Relaxed structures from a DFT study of SiH4 adsorbed on Si/Ti-terminated Ti5Si3(0001)

They can include metastable forms and reference structures, such as a clean host or a free molecule. Learned potentials proposed many of the starting structures, and made any amorphous part.

A slab (H4Si37Ti54, net moment 2.4 μB), relaxed in rev-vdW-DF2 with the first 48 atoms held:
95
Lattice="12.894 0 0 -6.447 11.1665 0 0 0 25" pbc="T T F"
Si 6.447 0.807 6
Si 2.525 1.458 6
Si 10.369 1.458 6
Ti 0 1.858 6
Ti 4.838 2.793 6
Ti 8.056 2.793 6
Si 0 4.529 6
Si 3.922 5.18 6
Si 8.972 5.18 6
Ti 6.447 5.58 6
Ti -1.609 6.515 6
Ti 1.609 6.515 6
Si 6.447 8.251 6
Si -2.525 8.902 6
Si 2.525 8.902 6
Ti 0 9.303 6
Ti -4.838 10.237 6
Ti 4.838 10.237 6
Ti 4.298 0 7.276
Ti 8.596 0 7.276
Ti -2.149 3.722 7.276
Ti 2.149 3.722 7.276
Ti -4.298 7.444 7.276
Ti 4.298 7.444 7.276
Ti 1.609 0.929 8.552
Ti 11.285 0.929 8.552
Ti 6.447 1.864 8.552
Si 3.922 2.264 8.552
Si 8.972 2.264 8.552
Si 0 2.915 8.552
Ti 4.838 4.651 8.552
Ti 8.056 4.651 8.552
Ti 0 5.586 8.552
Si -2.525 5.987 8.552
Si 2.525 5.987 8.552
Si 6.447 6.637 8.552
Ti -1.609 8.373 8.552
Ti 1.609 8.373 8.552
Ti 6.447 9.308 8.552
Si -3.922 9.709 8.552
Si 3.922 9.709 8.552
Si 0 10.36 8.552
Ti 4.298 0 9.829
Ti 8.596 0 9.829
Ti -2.149 3.722 9.829
Ti 2.149 3.722 9.829
Ti -4.298 7.444 9.829
Ti 4.298 7.444 9.829
Ti -1.581 6.532 11.03
Ti 1.581 6.532 11.028
Ti 0 9.269 11.03
Si 6.447 0.76 11.119
Si 2.55 1.472 11.089
Si 10.343 1.473 11.09
Ti 0 1.826 11.085
Ti 4.865 2.809 11.083
Ti 8.029 2.809 11.081
Si 0 4.497 11.107
Si 3.881 5.204 11.12
Si 9.013 5.204 11.119
Ti 6.447 5.549 11.083
Si 6.447 8.222 11.089
Si -2.554 8.919 11.109
Si 2.552 8.918 11.107
Ti -4.867 10.254 11.083
Ti 4.866 10.254 11.085
Ti 4.269 0.001 12.54
Ti -2.133 3.699 12.541
Ti 2.134 3.697 12.54
Ti 4.312 7.47 12.54
Ti 8.581 7.468 12.54
Ti 2.178 11.164 12.54
Ti 1.628 0.94 13.475
Ti 11.266 0.94 13.475
Ti 6.447 1.871 13.474
Ti 4.842 4.649 13.474
Ti 8.051 4.648 13.474
Ti 0 5.647 13.531
Ti -1.558 8.344 13.531
Ti 1.557 8.343 13.531
Ti 6.447 9.287 13.475
Si -2.538 5.979 13.598
Si 2.538 5.979 13.597
Si 0 10.375 13.599
Si 3.953 2.283 13.685
Si 8.942 2.282 13.681
Si 0 2.878 13.704
Si 6.447 6.601 13.685
Si -3.953 9.727 13.7
Si 3.954 9.727 13.704
H -0.002 5.792 15.386
Si -0.001 7.445 15.402
H -1.433 8.271 15.386
H 1.43 8.272 15.386
H -0.002 7.446 16.899

A slab (H4Si37Ti54, net moment 0.2 μB), relaxed in rev-vdW-DF2 with the first 48 atoms held:
95
Lattice="12.894 0 0 -6.447 11.1665 0 0 0 25" pbc="T T F"
Si 6.447 0.807 6
Si 2.525 1.458 6
Si 10.369 1.458 6
Ti 0 1.858 6
Ti 4.838 2.793 6
Ti 8.056 2.793 6
Si 0 4.529 6
Si 3.922 5.18 6
Si 8.972 5.18 6
Ti 6.447 5.58 6
Ti -1.609 6.515 6
Ti 1.609 6.515 6
Si 6.447 8.251 6
Si -2.525 8.902 6
Si 2.525 8.902 6
Ti 0 9.303 6
Ti -4.838 10.237 6
Ti 4.838 10.237 6
Ti 4.298 0 7.276
Ti 8.596 0 7.276
Ti -2.149 3.722 7.276
Ti 2.149 3.722 7.276
Ti -4.298 7.444 7.276
Ti 4.298 7.444 7.276
Ti 1.609 0.929 8.552
Ti 11.285 0.929 8.552
Ti 6.447 1.864 8.552
Si 3.922 2.264 8.552
Si 8.972 2.264 8.552
Si 0 2.915 8.552
Ti 4.838 4.651 8.552
Ti 8.056 4.651 8.552
Ti 0 5.586 8.552
Si -2.525 5.987 8.552
Si 2.525 5.987 8.552
Si 6.447 6.637 8.552
Ti -1.609 8.373 8.552
Ti 1.609 8.373 8.552
Ti 6.447 9.308 8.552
Si -3.922 9.709 8.552
Si 3.922 9.709 8.552
Si 0 10.36 8.552
Ti 4.298 0 9.829
Ti 8.596 0 9.829
Ti -2.149 3.722 9.829
Ti 2.149 3.722 9.829
Ti -4.298 7.444 9.829
Ti 4.298 7.444 9.829
Ti 4.866 2.81 11.03
Ti 8.027 2.81 11.028
Ti 6.447 5.547 11.03
Si 6.447 0.775 11.108
Si 2.566 1.481 11.119
Si 10.328 1.482 11.12
Ti 0 1.827 11.083
Si 0 4.5 11.089
Si 3.893 5.197 11.109
Si 8.999 5.196 11.108
Ti -1.581 6.532 11.085
Ti 1.58 6.532 11.083
Si 6.447 8.204 11.119
Si -2.551 8.917 11.09
Si 2.55 8.916 11.089
Ti -0.001 9.27 11.085
Ti -4.865 10.253 11.081
Ti 4.865 10.253 11.083
Ti -2.135 3.748 12.54
Ti 2.134 3.746 12.54
Ti -4.27 7.442 12.54
Ti 4.27 7.446 12.54
Ti -2.133 11.143 12.54
Ti 2.134 11.141 12.54
Ti 1.604 0.925 13.474
Ti 11.289 0.926 13.475
Ti 6.447 1.923 13.533
Ti 4.889 4.622 13.531
Ti 8.003 4.621 13.531
Ti 0 5.565 13.475
Ti -1.628 8.384 13.475
Ti 1.628 8.384 13.475
Ti 6.447 9.315 13.474
Si 3.909 2.257 13.599
Si 8.985 2.257 13.597
Si 6.446 6.652 13.599
Si -0.001 2.88 13.685
Si -2.493 6.005 13.703
Si 2.494 6.004 13.699
Si -3.952 9.726 13.681
Si 3.953 9.727 13.685
Si 0 10.322 13.703
H 6.447 2.069 15.387
Si 6.446 3.722 15.402
H 5.015 4.547 15.386
H 7.878 4.547 15.386
H 6.446 3.722 16.899
